Relaxed structures: amorphous Sb60Si9S31

A learned potential made each cell by melting and quenching, and DFT then relaxed it at 0 K.

A cell of the glass, with its volume free (31 S, 60 Sb and 9 Si atoms), relaxed in r2SCAN+rVV10:
100
Lattice="14.3363 0 0 0 14.3363 0 0 0 14.3363" pbc="T T T"
S 6.537 1.498 0.164
S 8.379 5.287 0.194
S 4.813 4.835 0.298
Sb 12.566 4.112 0.72
S 8.941 8.815 0.721
Sb 4.654 10.234 0.804
Sb 0.958 7.265 1.021
Sb 3.207 0.66 1.066
Sb 0.35 0.877 1.126
Si 8.359 6.928 1.566
Sb 8.978 2.356 1.784
Sb 2.034 9.813 1.92
S 12.348 9.262 1.981
S 8.192 0.056 2.237
Si 10.356 8.715 2.325
S 11.202 12.638 2.42
S 6.467 6.827 2.481
S 2.409 4.076 2.615
S 10.045 6.664 2.873
Sb 0.546 12.914 2.929
Si 9.975 14.149 3.33
S 10.888 1.709 3.406
Sb 0.176 4.77 3.351
S 3.567 7.93 3.447
Sb 5.522 2.245 3.549
S 7.571 3.558 3.468
Sb 5.887 8.773 3.928
Sb 2.908 14.284 3.856
S 9.557 9.861 3.98
Si 10.689 11.648 4.239
Sb 4.061 4.565 4.412
Sb 5.325 12.651 4.503
Sb 0.071 2.317 4.915
Sb 0.719 9.803 5.183
S 9.466 13.148 5.152
Sb 13.272 13.797 5.16
Sb 12.776 8.036 5.42
S 12.396 11.344 5.428
S 3.915 11.013 5.754
Sb 2.717 7.828 5.857
Sb 0.459 6.046 5.959
Sb 5.952 0.688 6.097
S 6.008 7.595 6.101
Sb 10.917 4.738 6.189
Sb 8.884 2.604 6.266
Sb 2.301 3.317 6.386
Sb 8.43 7.089 6.381
S 7.082 11.424 6.77
Sb 1.255 13.583 6.918
Sb 12.76 2.759 7.234
Sb 9.51 9.585 7.424
Si 5.184 11.107 7.521
Sb 5.091 4.227 7.747
Sb 1 10.862 7.85
Sb 10.316 0.765 8.042
Sb 3.873 1.572 7.954
Sb 12.106 8.44 8.201
Sb 7.459 0.105 8.545
Sb 12.57 11.378 8.48
S 4.412 12.687 8.724
Sb 7.511 2.993 8.763
S 4.949 9.396 8.82
Sb 0.658 4.218 8.934
Sb 1.994 6.905 8.88
Sb 10.867 5.427 8.977
Sb 13.994 0.2 9.123
Sb 8.065 6.25 9.126
Sb 8.213 9.027 9.954
Sb 10.218 2.793 10.151
Sb 4.138 5.46 10.206
S 9.452 12.016 10.46
Sb 4.687 11.031 10.713
Sb 2.499 3.028 10.844
Sb 1.754 10.87 10.932
S 12.871 11.113 10.983
Sb 0.641 8.017 11.114
Sb 1.664 14.069 11.07
S 10.355 8.73 11.256
S 5.645 0.657 11.391
Sb 13.543 4.972 11.539
Si 10.863 10.762 11.511
Sb 12.7 2.191 11.589
S 6.646 4.053 11.934
S 9.138 0.483 12.424
Si 9.098 12.702 12.466
Sb 4.432 8.669 12.722
Si 7.039 0.228 12.863
S 6.601 7.498 12.853
Sb 4.851 2.684 13.048
Sb 2.376 6.534 12.967
Sb 13.912 13.745 13.065
Sb 11.521 6.105 13.35
S 7.162 12.443 13.305
Sb 0.981 3.732 13.44
Si 6.464 5.472 13.524
S 10.581 11.578 13.487
S 11.387 2.472 13.699
Sb 1.116 11.334 13.785
Sb 3.649 12.618 13.768
Sb 13.078 8.479 13.996

A cell of the glass, with its volume free (31 S, 60 Sb and 9 Si atoms), relaxed in r2SCAN+rVV10:
100
Lattice="14.5449 0 0 0 14.5449 0 0 0 14.5449" pbc="T T T"
S 12.891 1.105 0.337
Sb 7.829 9.756 0.321
Sb 5.096 4.005 0.406
Sb 1.317 3.809 0.702
Sb 5.229 13.666 1.274
S 11.641 3.873 1.451
Sb 13.693 7.753 1.508
Sb 9.27 11.959 1.455
Si 11.677 1.788 1.921
S 9.681 1.002 2.055
Sb 5.77 6.227 2.152
Sb 13.847 12.413 2.178
S 1.315 13.919 2.204
Sb 9.727 7.737 2.306
Sb 3.216 7.634 2.36
Sb 0.867 9.941 2.418
Sb 5.955 9.938 2.52
Sb 0.959 5.842 2.711
Sb 4.246 2.071 2.885
S 8.516 4.658 2.887
S 6.695 1.743 3.041
Sb 10.954 10.212 3.109
Sb 7.033 12.487 3.265
S 12.354 1.199 3.843
Si 10.235 0.881 4.102
S 3.156 11.652 4.053
Si 2.199 13.566 4.107
Si 7.674 3.254 4.21
Sb 10.49 5.626 4.193
Sb 7.578 8.19 4.189
Sb 4.505 4.738 4.325
S 3.719 0.405 4.726
Sb 12.782 7.954 4.879
Sb 13.404 12.354 5.047
S 9.825 13.663 5.13
S 9.374 2.471 5.318
Sb 0.315 9.85 5.259
Sb 9.24 10.223 5.446
S 6.452 4.06 5.741
S 0.762 13.787 5.683
Sb 13.079 3.731 6.064
Sb 0.086 6.131 6.195
Sb 2.59 3.157 6.458
Sb 6.133 10.595 6.54
Sb 3.262 8.284 6.628
Sb 3.322 11.267 6.571
Sb 6.853 0.09 6.656
Sb 9.43 6.201 6.848
Sb 11.029 8.598 7.08
Sb 11.049 0.058 7.276
Sb 4.585 1.571 7.87
Sb 0.271 2.492 8.018
Sb 5.734 8.202 8.088
Sb 11.433 4.574 8.266
Sb 3.261 5.291 8.281
S 11.027 12.406 8.308
Sb 8.727 1.391 8.451
Sb 6.571 12.526 8.542
Sb 13.439 6.662 8.764
Sb 1.468 8.808 8.869
Sb 2.651 14.477 9.146
S 2.879 10.735 9.674
Sb 0.837 4.744 9.809
Sb 5.1 3.587 9.884
Sb 9.106 12.197 9.878
S 11.897 0.633 9.978
S 8.748 14.527 10.487
S 2.691 7.546 10.583
Sb 4.589 9.168 10.616
S 12.719 9.818 10.639
S 8.578 5.011 10.653
Sb 12.894 2.734 10.848
S 9.356 8.538 10.785
Sb 13.748 13.726 10.755
Sb 2.649 2.306 10.92
Sb 4.345 12.969 10.85
S 5.417 6.171 11.573
Si 9.505 6.587 11.71
Si 11.279 8.679 11.694
Sb 5.848 0.733 11.816
S 14.504 1.152 11.994
S 11.629 6.579 11.983
Si 7.158 5.312 12.29
S 11.102 3.068 12.584
Si 12.913 10.767 12.579
S 12.376 12.801 12.619
Sb 6.632 11.497 12.867
Sb 2.368 13.22 12.98
Sb 3.083 5.087 13.278
S 6.932 3.495 13.388
Sb 0.373 7.951 13.428
S 0.29 10.464 13.413
Sb 3.56 1.24 13.455
S 8.416 6.54 13.523
S 14.104 4.301 13.56
S 11.351 9.686 13.587
Sb 3.193 7.885 14.047
Sb 7.387 14.047 13.972
Si 12.47 3.106 14.186
Sb 4.117 11.4 14.376

A cell of the glass, with its volume free (31 S, 60 Sb and 9 Si atoms), relaxed in r2SCAN+rVV10:
100
Lattice="14.3744 0 0 0 14.3744 0 0 0 14.3744" pbc="T T T"
Si 12.177 7.585 0.048
Si 3.039 9.831 0.186
S 10.055 7.727 0.284
S 9.808 4.212 0.574
S 1.905 8.03 0.598
Sb 9.991 11.26 0.653
Sb 3.898 2.94 0.91
Sb 7.232 10.389 0.894
Si 0.016 8.725 1.268
Sb 9.518 13.929 1.576
Sb 1.459 0.02 1.807
S 13.266 6.97 1.794
Sb 6.737 13.117 1.941
Sb 13.001 13.553 1.868
Sb 12.159 1.91 2.002
S 3.943 10.548 1.979
Sb 2.649 4.99 2.537
Sb 0.541 2.58 2.748
Sb 6.8 1.883 2.818
Sb 9.666 5.309 2.828
S 0.346 10.14 2.775
Sb 4.994 6.702 2.936
Sb 10.77 10.241 3.307
Sb 2.557 9.104 3.479
Sb 8.045 9.164 3.488
Sb 6.946 4.692 3.607
Sb 4.267 0.821 3.814
Sb 9.557 12.7 4.246
Sb 10.609 2.948 4.272
Sb 13.422 12.51 4.626
Sb 6.595 11.213 4.981
Sb 3.291 3.245 5.059
Sb 1.464 14.01 5.142
Sb 8.206 1.597 5.322
S 2.744 10.646 5.322
Sb 12.506 6.198 5.488
Sb 0.565 2.302 5.632
Sb 11.513 14.241 5.705
S 10.098 6.542 5.764
S 2.186 6.704 5.789
Sb 4.671 6.857 5.854
S 13.556 8.486 5.875
Sb 5.207 14.332 6.502
Sb 6.913 3.911 6.556
Sb 4.697 9.691 6.604
S 10.59 9.807 6.579
S 7.746 11.96 7.106
Sb 11.22 2.878 7.364
Si 12.578 9.658 7.35
S 13.585 11.517 7.476
Sb 2.728 13.081 7.527
Sb 4.53 2.459 7.78
Sb 1.165 6.894 8.017
S 7.571 8.367 8.019
Sb 12.721 5.16 8.171
Sb 10.156 6.592 8.273
Sb 9.034 10.4 8.416
Sb 11.548 12.816 8.352
S 1.771 9.285 8.481
Sb 8.876 4.043 8.636
Sb 2.128 1.034 9.036
S 2.924 5.486 9.118
S 12.613 8.858 9.347
Sb 9.312 0.364 9.833
Sb 13.308 0.214 9.884
S 5.323 10.037 9.921
Sb 5.8 13.425 9.86
Si 6.725 8.561 10.026
Si 0.24 9.438 9.973
Sb 6.755 1.727 10.315
Sb 11.352 2.318 10.261
S 0.244 11.462 10.631
S 6.059 6.591 10.658
S 0.347 3.931 11.045
Si 2.36 4.656 11.038
S 3.772 3.083 11.305
Sb 3.239 8.065 11.253
Sb 3.386 14.121 11.303
S 0.667 8.034 11.473
Sb 2.555 11.302 11.458
S 8.215 8.825 11.571
S 9.055 5.471 11.836
Si 7.491 6.911 12.277
Sb 11.115 11.788 12.319
Sb 6.84 12.258 12.322
Sb 9.214 13.895 12.554
S 2.767 5.957 12.663
Sb 13.269 13.724 12.752
S 12.174 6.122 12.878
Sb 5.232 4.255 13.067
Sb 6.976 1.915 13.226
S 4.487 9.132 13.232
Sb 11.948 1.908 13.345
Sb 14.332 3.646 13.523
Si 10.144 5.835 13.62
Sb 1.86 1.513 13.73
S 1.882 11.464 13.832
Sb 5.291 14.079 13.983
S 13.139 9.449 14.071
S 6.916 6.716 14.228

A cell of the glass, with its volume free (31 S, 60 Sb and 9 Si atoms), relaxed in r2SCAN+rVV10:
100
Lattice="14.4123 0 0 0 14.4123 0 0 0 14.4123" pbc="T T T"
Sb 12.724 10.041 0.168
S 2.588 7.042 0.622
S 6.329 5.517 0.922
Sb 6.474 1.105 0.977
Si 6.271 7.662 1.005
S 8.225 8.467 1.154
S 0.726 2.374 1.359
Sb 9.354 2.839 1.38
Sb 0.182 12.8 1.558
Sb 10.429 13.216 1.572
Sb 13.034 0.889 1.686
Sb 7.568 12.963 1.714
Sb 11.876 4.188 2.074
Sb 11.016 6.94 2.376
Sb 2.626 14.035 2.449
Si 3.17 7.997 2.487
S 2.138 9.825 2.719
S 5.286 8.198 2.815
Sb 10.829 10.583 2.754
Sb 13.546 8.136 3.035
Sb 7.984 10.038 3.093
Sb 0.505 5.617 3.318
Sb 5.412 2.247 3.422
Sb 3.794 11.608 3.582
S 2.705 6.572 3.965
Sb 8.197 2.876 4.056
Sb 13.887 12.222 4.302
Sb 8.517 14.223 4.319
Sb 13.517 0.641 4.581
Sb 5.615 14.122 4.775
Sb 11.733 3.798 4.921
Sb 9.325 5.374 5.2
Sb 2.378 0.532 5.477
S 2.715 3.868 5.578
Sb 8.775 8.841 5.626
Sb 12.588 8.046 5.74
Sb 10.982 10.788 5.7
Sb 1.989 12.118 5.85
Sb 13.86 5.391 6.011
S 4.011 8.875 6.087
S 0.183 9.351 6.39
S 7.203 10.576 6.519
Sb 11.481 0.603 6.633
Sb 9.358 13.029 6.792
S 5.762 2.786 7.036
Sb 1.113 2.675 7.177
Si 4.037 4.001 7.215
Si 5.291 10.066 7.328
Sb 4.82 0.497 7.41
S 5.201 5.794 7.424
Si 4.033 7.553 7.782
S 4.539 11.946 7.783
Sb 8.901 4.307 7.881
S 11.291 3.741 8.343
Sb 13.455 13.548 8.289
S 2.159 6.999 8.586
Sb 8.927 7.159 8.623
Sb 1.196 9.319 8.608
S 11.418 7.122 8.843
S 2.814 3.43 8.86
S 5.339 8.727 9.017
Sb 7.184 14.368 9.206
S 14.104 1.216 9.503
Sb 11.256 10.217 9.482
Si 11.815 5.234 9.735
Sb 1.947 12.477 9.833
Sb 11.04 13.069 9.811
S 13.852 5.078 10.335
Sb 7.565 11.491 10.264
Sb 8.811 2.047 10.461
Sb 1.846 0.794 10.779
Sb 13.607 9.124 10.787
S 8.318 7.296 10.954
Sb 4.464 11.599 11.108
Sb 5.29 14.341 11.396
Sb 7.134 4.213 11.597
Sb 9.352 9.554 11.604
S 10.887 5.015 11.662
Sb 14.383 11.704 11.782
S 4.073 5.967 12.113
S 2.477 8.94 12.06
Si 12.943 4.827 12.286
Sb 11.929 13.966 12.361
S 5.341 2.816 12.513
S 1.675 3.762 12.591
Sb 7.457 12.957 12.775
Sb 9.307 0.758 12.936
S 0.867 0.345 13.027
S 12.926 2.813 13.011
Si 3.644 7.681 13.27
Sb 10.67 11.68 13.507
Si 0.521 2.375 13.672
S 13.529 6.273 13.715
S 5.493 8.671 13.708
Sb 3.811 4.237 13.84
Sb 1.606 10.535 13.857
Sb 11.387 7.595 13.953
Sb 4.255 11.842 14.015
Sb 8.46 5.11 14.099
Sb 3.877 0.269 14.325

A cell of the glass, with its volume free (31 S, 60 Sb and 9 Si atoms), relaxed in r2SCAN+rVV10:
100
Lattice="14.4491 0 0 0 14.4491 0 0 0 14.4491" pbc="T T T"
S 6.892 14.073 0.027
Sb 1.366 7.026 0.056
S 9.951 1.601 0.242
S 2.807 3.512 0.2
S 8.827 10.917 0.428
Sb 4.623 9.532 0.606
S 8.13 7.172 0.901
Sb 11.232 10.604 0.919
Sb 4.966 12.997 1.131
Sb 11.383 14.193 1.16
Sb 0.21 9.47 1.311
Sb 3.957 6.794 1.419
S 3.6 0.464 1.731
Sb 4.65 2.685 1.659
Sb 13.961 5.563 1.67
Sb 8.132 4.85 1.807
Sb 13.682 1.356 1.911
S 10.52 4.242 2.146
Sb 10.876 8.083 2.277
Sb 0.513 13.228 2.294
Sb 2.636 10.143 2.693
Sb 6.577 9.735 2.832
Sb 9.037 13.781 3.188
Sb 13.52 7.944 3.433
Sb 13.133 11.436 3.634
Sb 7.804 1.941 3.676
Sb 6.27 12.513 3.671
Sb 2.817 7.602 3.939
Sb 7.152 6.247 4.287
Sb 9.335 10.073 4.329
S 2.143 2.011 4.372
Sb 10.901 5.286 4.358
Sb 12.572 1.567 4.561
Sb 2.911 12.189 4.7
S 0.694 5.188 4.819
Sb 5.225 8.514 5.12
Si 2.129 3.814 5.539
S 4.022 4.716 5.523
Sb 6.124 0.869 5.768
Sb 9.446 3.05 5.771
Sb 13.142 4.081 5.795
Sb 9.189 7.664 5.808
Sb 10.302 13.812 5.769
S 14.076 0.213 6.069
Sb 0.298 11.563 6.066
Si 1.489 1.195 6.225
S 0.435 9.097 6.448
Sb 10.902 11.137 6.47
Sb 6.804 11.289 6.675
Sb 7.503 4.909 6.842
Sb 4.012 10.555 6.799
S 2.862 14.225 7.006
Sb 5.23 3.272 7.227
S 1.502 2.969 7.431
Sb 8.361 0.565 7.601
S 12.017 6.724 7.961
Sb 7.442 8.751 7.952
S 1.091 6.291 8.514
Sb 1.527 8.785 8.637
S 10.9 3.257 8.876
Sb 9.333 10.692 9.008
S 11.866 13.868 8.993
Sb 7.184 12.727 9.166
Sb 3.534 0.627 9.276
Si 11.275 5.311 9.37
Si 13.671 6.769 9.354
S 5.081 6.274 9.472
Sb 12.452 11.469 9.463
S 7.325 2.821 9.639
Sb 0.978 11.945 9.835
Sb 4.127 12.279 9.757
S 9.274 5.831 9.88
Si 9.115 3.67 10.082
Sb 5.055 8.686 10.132
Sb 0.789 0.357 10.174
S 13.952 8.711 10.157
S 12.869 5.416 10.8
Si 11.35 14.017 11.041
S 2.57 4.284 11.195
Si 3.951 5.933 11.237
S 9.329 0.114 11.438
S 3.114 7.814 11.683
Sb 10.131 8.703 11.7
S 11.819 12.099 11.825
S 12.328 1.171 12.067
S 9.71 3.573 12.166
S 4.739 1.758 12.279
Sb 8.482 10.928 12.417
Si 10.307 1.608 12.625
Sb 6.549 8.786 12.635
Sb 1.425 10.907 12.553
Sb 3.624 12.763 12.609
Si 3.82 3.605 12.792
S 5.247 5.207 12.814
Sb 1.68 0.444 12.899
Sb 8.491 6.653 12.95
Sb 12.515 9.033 13.277
Sb 14.245 12.9 13.887
Sb 6.577 1.97 13.95
Sb 11.786 6.495 14.426

A cell of the glass, with its volume free (31 S, 60 Sb and 9 Si atoms), relaxed in r2SCAN+rVV10:
100
Lattice="14.3296 0 0 0 14.3296 0 0 0 14.3296" pbc="T T T"
Si 4.672 7.52 0.255
S 9.732 13.399 0.362
S 5.538 9.417 0.74
Si 5.113 4.882 0.865
Sb 13.868 5.782 1.048
Sb 1.247 12.213 1.382
S 6.523 3.763 1.859
S 8.371 10.643 1.919
S 4.145 6.434 2.013
Sb 11.477 12.711 1.986
Sb 4.186 0.91 2.202
Sb 11.869 2.09 2.185
S 7.983 7.124 2.217
Si 7.04 9.052 2.221
Sb 1.422 8.354 2.299
Sb 10.859 9.82 2.275
Sb 1.383 0.61 2.363
Sb 9.793 4.149 2.386
Sb 5.93 13.013 2.453
Sb 7.957 0.776 2.84
Sb 1.217 4.281 2.868
S 13.569 9.166 2.985
Sb 11.906 5.972 3.222
Sb 2.751 10.818 3.444
Sb 4.677 3.098 3.996
S 6.14 8.919 4.187
Sb 13.176 3.57 4.293
Si 7.446 7.247 4.279
Sb 9.962 13.727 4.333
Sb 0.077 11.175 4.599
Sb 1.183 6.606 4.65
S 6.664 5.493 5.185
Sb 11.348 10.593 5.312
Sb 5.799 13.168 5.296
Sb 6.733 1.569 5.387
Sb 8.489 11.454 5.405
S 9.172 7.451 5.528
S 3.459 6.195 5.569
S 2.689 2.669 5.681
S 9.803 3.853 5.658
Sb 0.757 13.984 5.651
Si 8.548 5.506 6.177
Sb 3.583 11.602 6.346
Sb 12.514 0.575 6.647
Sb 12.208 8.181 6.651
Sb 0.571 9.204 6.676
Si 3.034 4.459 6.757
Si 10.124 3.831 7.789
Sb 11.83 12.328 7.792
S 4.846 4.321 7.928
S 1.276 4.941 7.902
Sb 8.603 12.481 8.119
Sb 2.002 13.266 8.107
S 12.056 4.565 8.246
Sb 6.373 8.932 8.225
S 8.548 5.248 8.277
S 5.385 0.713 8.449
S 13.74 1.35 8.668
S 10.005 1.943 8.658
Sb 0.065 11.177 8.714
Sb 5.707 11.683 8.714
Si 4.648 2.557 9.152
Sb 8.919 9.879 9.286
Sb 11.722 9.08 9.408
S 2.593 2.188 9.579
Si 1.805 4.16 9.825
Sb 12.166 2.77 9.948
Sb 2.768 9.534 9.86
Sb 7.198 0.889 10.391
S 5.889 3.002 10.84
S 3.271 5.379 10.781
Sb 0.445 7.984 10.797
Sb 5.202 8.216 10.751
Sb 11.096 6.601 10.923
Sb 11.826 12.973 10.896
S 0.116 4.075 11.067
S 8.622 7.09 11.059
Sb 0.253 13.819 11.18
Sb 5.705 11.096 11.592
Sb 8.849 4.203 11.892
Sb 8.594 10.993 11.913
Sb 1.77 11.361 11.937
S 6.118 13.815 12.047
Sb 3.392 0.352 12.419
S 8.791 1.772 12.624
Sb 1.707 6.071 12.567
Sb 11.828 11 12.955
Sb 10.936 0.606 13.15
Sb 8.451 8.399 13.163
Sb 14.276 9.603 13.192
S 3.105 8.14 13.33
S 5.951 6.109 13.637
Sb 11.26 7.89 13.607
S 13.977 13.908 13.597
Sb 1.086 1.587 13.996
Sb 5.208 1.851 13.999
Sb 3.565 12.269 13.982
Sb 12.789 3.418 14.093
Sb 10.346 5.074 14.089
S 3.567 3.717 14.283
